Relaxed surfaces of PdCu6 (R-3m)

Miller indices refer to the conventional cell with roughly a = 4.1 Å, c = 17.8 Å. A slab's termination, or an adsorbate's site, needn't be the most stable one. Unless it was free, the lattice is the bulk crystal's, which may come from another functional.

A (10-17) slab (30 Cu and 5 Pd atoms), relaxed in RPBE:
35
Lattice="4.182 0 0 -2.091 10.3639 0 0 0 22.7746" pbc="T T F"
Cu 0 7.42 7.103
Cu 0 4.36 7.193
Pd 2.091 5.9 7.182
Cu 2.091 0.182 7.252
Cu 0 1.613 7.259
Cu 2.091 2.99 7.327
Cu 2.091 8.885 7.31
Cu 0 0.093 9.229
Cu 0 5.921 9.209
Pd 0 8.886 9.211
Cu 0 3.069 9.304
Cu 2.091 7.322 9.34
Cu 2.091 1.535 9.385
Cu 2.091 4.51 9.37
Cu 0 7.381 11.335
Pd 0 1.504 11.387
Cu 2.091 3.077 11.38
Cu 0 4.51 11.422
Cu 2.091 5.991 11.439
Cu 2.091 8.862 11.352
Cu 0 10.295 11.394
Cu 2.091 1.474 13.39
Cu 0 6.051 13.435
Cu 0 8.863 13.404
Cu 0 2.915 13.545
Cu 2.091 10.303 13.471
Pd 2.091 4.486 13.564
Cu 2.091 7.451 13.566
Cu 2.091 0.018 15.447
Cu 0 1.396 15.516
Cu 2.091 2.826 15.522
Cu 0 4.487 15.465
Pd 0 7.472 15.593
Cu 2.091 9.012 15.581
Cu 2.091 5.952 15.672

A (10-17) slab with S added as an adsorbate (60 Cu, 10 Pd and 1 S atoms), relaxed in RPBE with the first 42 atoms held:
71
Lattice="8.3641 0 0 -2.091 10.3639 0 0 0 22.7746" pbc="T T F"
Cu 0 4.36 5.943
Cu 4.182 4.36 5.943
Pd 2.091 5.9 5.932
Pd 6.273 5.9 5.932
Cu 0 7.42 5.853
Cu 4.182 7.42 5.853
Cu 2.091 0.182 6.002
Cu 6.273 0.182 6.002
Cu 0 1.613 6.009
Cu 4.182 1.613 6.009
Cu 2.091 2.99 6.077
Cu 6.273 2.99 6.077
Cu 2.091 8.885 6.06
Cu 6.273 8.885 6.06
Cu 0 0.093 7.979
Cu 4.182 0.093 7.979
Cu 0 5.921 7.959
Cu 4.182 5.921 7.959
Pd 0 8.886 7.961
Pd 4.182 8.886 7.961
Cu 2.091 1.535 8.135
Cu 6.273 1.535 8.135
Cu 0 3.069 8.054
Cu 4.182 3.069 8.054
Cu 2.091 4.51 8.12
Cu 6.273 4.51 8.12
Cu 2.091 7.322 8.09
Cu 6.273 7.322 8.09
Pd 0 1.504 10.137
Pd 4.182 1.504 10.137
Cu 2.091 3.077 10.13
Cu 6.273 3.077 10.13
Cu 0 7.381 10.085
Cu 4.182 7.381 10.085
Cu 2.091 8.862 10.102
Cu 6.273 8.862 10.102
Cu 0 10.295 10.144
Cu 4.182 10.295 10.144
Cu 0 4.51 10.172
Cu 4.182 4.51 10.172
Cu 2.091 5.991 10.189
Cu 6.273 5.991 10.189
Cu 1.879 1.492 12.141
Cu 3.923 8.892 12.141
Cu 5.987 1.463 12.19
Cu 3.9 5.959 12.241
Cu -0.272 6.081 12.222
Cu 1.845 7.446 12.229
Cu -0.288 8.82 12.155
Cu 1.805 10.27 12.191
Cu 6.03 10.323 12.179
Cu -0.278 2.886 12.306
Cu 3.919 3.015 12.284
Pd 1.76 4.474 12.296
Pd 6.062 4.487 12.295
Cu 5.939 7.424 12.316
Cu 1.547 0.017 14.16
Cu 7.726 1.342 14.236
Cu 3.654 1.395 14.172
Cu 3.56 10.335 14.219
Cu 1.507 2.65 14.324
Cu 5.704 2.9 14.271
Cu -0.441 4.468 14.338
Pd 3.721 7.521 14.31
Cu 1.496 8.92 14.262
Cu 5.699 9.107 14.299
Cu 3.502 4.415 14.419
Cu 5.674 5.816 14.406
Cu 1.528 6.187 14.382
Pd -0.689 7.508 14.37
S 1.496 4.401 15.721

A (10-17) slab with S added as an adsorbate (60 Cu, 10 Pd and 1 S atoms), relaxed in RPBE with the first 42 atoms held:
71
Lattice="8.3641 0 0 -2.091 10.3639 0 0 0 22.7746" pbc="T T F"
Cu 0 4.36 5.943
Cu 4.182 4.36 5.943
Pd 2.091 5.9 5.932
Pd 6.273 5.9 5.932
Cu 0 7.42 5.853
Cu 4.182 7.42 5.853
Cu 2.091 0.182 6.002
Cu 6.273 0.182 6.002
Cu 0 1.613 6.009
Cu 4.182 1.613 6.009
Cu 2.091 2.99 6.077
Cu 6.273 2.99 6.077
Cu 2.091 8.885 6.06
Cu 6.273 8.885 6.06
Cu 0 0.093 7.979
Cu 4.182 0.093 7.979
Cu 0 5.921 7.959
Cu 4.182 5.921 7.959
Pd 0 8.886 7.961
Pd 4.182 8.886 7.961
Cu 2.091 1.535 8.135
Cu 6.273 1.535 8.135
Cu 0 3.069 8.054
Cu 4.182 3.069 8.054
Cu 2.091 4.51 8.12
Cu 6.273 4.51 8.12
Cu 2.091 7.322 8.09
Cu 6.273 7.322 8.09
Pd 0 1.504 10.137
Pd 4.182 1.504 10.137
Cu 2.091 3.077 10.13
Cu 6.273 3.077 10.13
Cu 0 7.381 10.085
Cu 4.182 7.381 10.085
Cu 2.091 8.862 10.102
Cu 6.273 8.862 10.102
Cu 0 10.295 10.144
Cu 4.182 10.295 10.144
Cu 0 4.51 10.172
Cu 4.182 4.51 10.172
Cu 2.091 5.991 10.189
Cu 6.273 5.991 10.189
Cu 6.054 1.486 12.127
Cu 1.857 1.47 12.153
Cu 3.92 2.924 12.249
Cu -0.271 6.051 12.218
Cu 3.925 6.089 12.218
Cu 3.923 8.831 12.183
Cu -0.254 8.855 12.185
Cu 1.848 10.299 12.208
Cu 6.013 10.301 12.215
Cu -0.248 2.946 12.252
Pd 1.831 4.508 12.295
Pd 5.984 4.491 12.306
Cu 1.811 7.444 12.304
Cu 6.025 7.456 12.269
Cu 1.556 0.049 14.189
Cu 5.819 0.06 14.167
Cu 3.675 1.425 14.215
Cu 7.883 1.448 14.226
Cu -0.512 4.42 14.22
Cu 3.79 4.435 14.195
Cu 5.783 2.805 14.254
Cu 1.61 2.88 14.264
Cu 5.788 6.028 14.347
Cu 5.776 8.943 14.27
Cu 1.597 9.172 14.391
Cu 1.619 5.692 14.535
Pd -0.426 7.459 14.45
Pd 3.631 7.466 14.464
S 1.597 7.471 15.868

A (10-17) slab with S added as an adsorbate (60 Cu, 10 Pd and 1 S atoms), relaxed in RPBE with the first 42 atoms held:
71
Lattice="8.3641 0 0 -2.091 10.3639 0 0 0 22.7746" pbc="T T F"
Cu 0 4.36 5.943
Cu 4.182 4.36 5.943
Pd 2.091 5.9 5.932
Pd 6.273 5.9 5.932
Cu 0 7.42 5.853
Cu 4.182 7.42 5.853
Cu 2.091 0.182 6.002
Cu 6.273 0.182 6.002
Cu 0 1.613 6.009
Cu 4.182 1.613 6.009
Cu 2.091 2.99 6.077
Cu 6.273 2.99 6.077
Cu 2.091 8.885 6.06
Cu 6.273 8.885 6.06
Cu 0 0.093 7.979
Cu 4.182 0.093 7.979
Cu 0 5.921 7.959
Cu 4.182 5.921 7.959
Pd 0 8.886 7.961
Pd 4.182 8.886 7.961
Cu 2.091 1.535 8.135
Cu 6.273 1.535 8.135
Cu 0 3.069 8.054
Cu 4.182 3.069 8.054
Cu 2.091 4.51 8.12
Cu 6.273 4.51 8.12
Cu 2.091 7.322 8.09
Cu 6.273 7.322 8.09
Pd 0 1.504 10.137
Pd 4.182 1.504 10.137
Cu 2.091 3.077 10.13
Cu 6.273 3.077 10.13
Cu 0 7.381 10.085
Cu 4.182 7.381 10.085
Cu 2.091 8.862 10.102
Cu 6.273 8.862 10.102
Cu 0 10.295 10.144
Cu 4.182 10.295 10.144
Cu 0 4.51 10.172
Cu 4.182 4.51 10.172
Cu 2.091 5.991 10.189
Cu 6.273 5.991 10.189
Cu 6.082 1.473 12.125
Cu -0.243 8.886 12.141
Cu 1.817 1.474 12.199
Cu -0.273 6.002 12.164
Cu 3.924 6.073 12.162
Cu 6.019 7.455 12.242
Cu 3.893 8.861 12.185
Cu 3.925 0.02 12.25
Cu -0.259 2.926 12.311
Pd 1.852 4.465 12.27
Pd 5.962 4.46 12.323
Cu 1.796 7.416 12.285
Cu 6.011 10.311 12.252
Cu 3.914 2.823 12.355
Cu 5.809 0.083 14.175
Cu 5.79 2.74 14.245
Cu -0.515 4.514 14.223
Cu 3.817 4.537 14.177
Pd -0.424 7.434 14.298
Cu 5.734 8.886 14.276
Cu 1.671 8.974 14.263
Cu -0.502 10.149 14.261
Cu 7.996 1.431 14.393
Cu 1.654 3.145 14.398
Cu 1.612 5.867 14.401
Cu 5.82 6.026 14.375
Pd 3.667 7.401 14.356
Cu 3.576 1.371 14.455
S 1.568 1.431 15.795

A (10-17) slab (60 Cu and 10 Pd atoms), relaxed in RPBE with the first 42 atoms held:
70
Lattice="8.3641 0 0 -2.091 10.3639 0 0 0 22.7746" pbc="T T F"
Cu 0 4.36 5.943
Cu 4.182 4.36 5.943
Pd 2.091 5.9 5.932
Pd 6.273 5.9 5.932
Cu 0 7.42 5.853
Cu 4.182 7.42 5.853
Cu 2.091 0.182 6.002
Cu 6.273 0.182 6.002
Cu 0 1.613 6.009
Cu 4.182 1.613 6.009
Cu 2.091 2.99 6.077
Cu 6.273 2.99 6.077
Cu 2.091 8.885 6.06
Cu 6.273 8.885 6.06
Cu 0 0.093 7.979
Cu 4.182 0.093 7.979
Cu 0 5.921 7.959
Cu 4.182 5.921 7.959
Pd 0 8.886 7.961
Pd 4.182 8.886 7.961
Cu 2.091 1.535 8.135
Cu 6.273 1.535 8.135
Cu 0 3.069 8.054
Cu 4.182 3.069 8.054
Cu 2.091 4.51 8.12
Cu 6.273 4.51 8.12
Cu 2.091 7.322 8.09
Cu 6.273 7.322 8.09
Pd 0 1.504 10.137
Pd 4.182 1.504 10.137
Cu 2.091 3.077 10.13
Cu 6.273 3.077 10.13
Cu 0 7.381 10.085
Cu 4.182 7.381 10.085
Cu 2.091 8.862 10.102
Cu 6.273 8.862 10.102
Cu 0 10.295 10.144
Cu 4.182 10.295 10.144
Cu 0 4.51 10.172
Cu 4.182 4.51 10.172
Cu 2.091 5.991 10.189
Cu 6.273 5.991 10.189
Cu 1.843 1.469 12.155
Cu 6.021 1.469 12.16
Cu 3.892 6.046 12.195
Cu -0.289 6.052 12.195
Cu -0.281 8.86 12.159
Cu 3.904 8.865 12.156
Cu 1.821 10.298 12.206
Cu 6.005 10.303 12.205
Cu -0.282 2.916 12.284
Cu 3.901 2.922 12.281
Pd 1.791 4.483 12.308
Pd 5.978 4.484 12.306
Cu 1.798 7.45 12.284
Cu 5.974 7.446 12.294
Cu 1.586 0.014 14.202
Cu 5.764 0.011 14.203
Cu 3.679 1.396 14.239
Cu 7.856 1.393 14.244
Cu -0.458 4.478 14.22
Cu 3.715 4.474 14.223
Cu 1.594 2.825 14.267
Cu 5.778 2.835 14.27
Pd 3.692 7.477 14.344
Cu 1.584 9.002 14.304
Cu 5.769 9.013 14.305
Cu 5.782 5.946 14.401
Cu 1.601 5.965 14.393
Pd -0.5 7.475 14.351

A (11-20) slab (30 Cu and 5 Pd atoms), relaxed in RPBE:
35
Lattice="6.4671 0 0 -2.7044 6.7197 0 0 0 22.6441" pbc="T T F"
Pd 0 0 7.092
Cu 4.739 1.918 7.097
Cu -0.976 4.802 7.097
Cu 2.421 0.989 7.238
Cu 0.694 2.892 7.231
Cu 3.068 3.828 7.231
Cu 1.342 5.731 7.238
Cu 4.424 0.525 9.22
Cu 0.398 1.412 9.206
Pd -1.352 3.36 9.193
Cu 3.365 5.307 9.206
Cu -0.661 6.195 9.22
Cu 2.685 2.393 9.292
Cu 1.078 4.327 9.292
Pd 0 0 11.322
Cu 2.415 0.936 11.322
Cu 4.699 1.926 11.322
Cu 0.685 2.822 11.322
Cu 3.077 3.898 11.322
Cu -0.936 4.794 11.322
Cu 1.348 5.784 11.322
Cu 4.424 0.525 13.424
Cu 0.398 1.412 13.438
Cu 2.685 2.393 13.352
Cu 1.078 4.327 13.352
Cu 3.365 5.307 13.438
Cu -0.661 6.195 13.424
Pd -1.352 3.36 13.451
Cu 2.421 0.989 15.406
Cu 0.694 2.892 15.413
Cu 3.068 3.828 15.413
Cu 1.342 5.731 15.406
Cu 4.739 1.918 15.547
Cu -0.976 4.802 15.547
Pd 0 0 15.552

A (11-20) slab with S added as an adsorbate (30 Cu, 5 Pd and 1 S atoms), relaxed in RPBE with the first 21 atoms held:
36
Lattice="6.4671 0 0 -2.7044 6.7197 0 0 0 22.6441" pbc="T T F"
Pd 0 0 5.842
Cu 4.739 1.918 5.847
Cu -0.976 4.802 5.847
Cu 2.421 0.989 5.988
Cu 0.694 2.892 5.981
Cu 3.068 3.828 5.981
Cu 1.342 5.731 5.988
Pd -1.352 3.36 7.943
Cu 4.424 0.525 7.97
Cu 0.398 1.412 7.956
Cu 2.685 2.393 8.042
Cu 1.078 4.327 8.042
Cu 3.365 5.307 7.956
Cu -0.661 6.195 7.97
Pd 0 0 10.072
Cu 2.415 0.936 10.072
Cu 4.699 1.926 10.072
Cu 0.685 2.822 10.072
Cu 3.077 3.898 10.072
Cu -0.936 4.794 10.072
Cu 1.348 5.784 10.072
Cu 4.676 0.444 12.12
Cu 2.96 2.374 12.099
Cu 1.34 4.271 12.115
Cu 0.673 1.339 12.171
Pd -1.082 3.325 12.235
Cu 3.638 5.213 12.179
Cu -0.39 6.09 12.172
Cu 3.039 0.865 14.079
Cu 5.351 1.69 14.219
Cu 1.253 2.536 14.229
Cu 1.995 5.793 14.21
Cu 3.655 3.714 14.3
Pd -1.997 6.517 14.262
Cu -0.227 4.575 14.407
S 1.795 4.131 15.688

A (11-20) slab with S added as an adsorbate (30 Cu, 5 Pd and 1 S atoms), relaxed in RPBE with the first 21 atoms held:
36
Lattice="6.4671 0 0 -2.7044 6.7197 0 0 0 22.6441" pbc="T T F"
Pd 0 0 5.842
Cu 4.739 1.918 5.847
Cu -0.976 4.802 5.847
Cu 2.421 0.989 5.988
Cu 0.694 2.892 5.981
Cu 3.068 3.828 5.981
Cu 1.342 5.731 5.988
Pd -1.352 3.36 7.943
Cu 4.424 0.525 7.97
Cu 0.398 1.412 7.956
Cu 2.685 2.393 8.042
Cu 1.078 4.327 8.042
Cu 3.365 5.307 7.956
Cu -0.661 6.195 7.97
Pd 0 0 10.072
Cu 2.415 0.936 10.072
Cu 4.699 1.926 10.072
Cu 0.685 2.822 10.072
Cu 3.077 3.898 10.072
Cu -0.936 4.794 10.072
Cu 1.348 5.784 10.072
Cu 2.854 2.295 12.124
Cu 1.285 4.294 12.076
Cu 4.617 0.47 12.181
Cu 0.59 1.316 12.229
Pd -1.183 3.296 12.165
Cu 3.606 5.307 12.203
Cu -0.448 6.18 12.171
Cu 0.686 2.922 14.121
Cu 3.01 3.841 14.087
Cu -1.122 4.814 14.234
Cu 1.237 5.558 14.212
Cu 2.397 0.944 14.302
Pd 6.335 0.05 14.421
Cu 4.74 2.137 14.365
S 4.227 0.463 15.726

A (11-20) slab (30 Cu and 5 Pd atoms), relaxed in RPBE with the first 21 atoms held:
35
Lattice="6.4671 0 0 -2.7044 6.7197 0 0 0 22.6441" pbc="T T F"
Pd 0 0 5.842
Cu 4.739 1.918 5.847
Cu -0.976 4.802 5.847
Cu 2.421 0.989 5.988
Cu 0.694 2.892 5.981
Cu 3.068 3.828 5.981
Cu 1.342 5.731 5.988
Pd -1.352 3.36 7.943
Cu 4.424 0.525 7.97
Cu 0.398 1.412 7.956
Cu 2.685 2.393 8.042
Cu 1.078 4.327 8.042
Cu 3.365 5.307 7.956
Cu -0.661 6.195 7.97
Pd 0 0 10.072
Cu 2.415 0.936 10.072
Cu 4.699 1.926 10.072
Cu 0.685 2.822 10.072
Cu 3.077 3.898 10.072
Cu -0.936 4.794 10.072
Cu 1.348 5.784 10.072
Cu 2.943 2.348 12.104
Cu 1.342 4.289 12.115
Cu 4.68 0.458 12.163
Cu 0.662 1.335 12.187
Pd -1.074 3.282 12.191
Cu 3.65 5.237 12.188
Cu -0.395 6.14 12.164
Cu 2.938 0.882 14.146
Cu 1.207 2.76 14.151
Cu 3.576 3.713 14.179
Cu 1.866 5.645 14.174
Cu 5.267 1.779 14.28
Cu -0.434 4.676 14.263
Pd -2.174 6.585 14.308
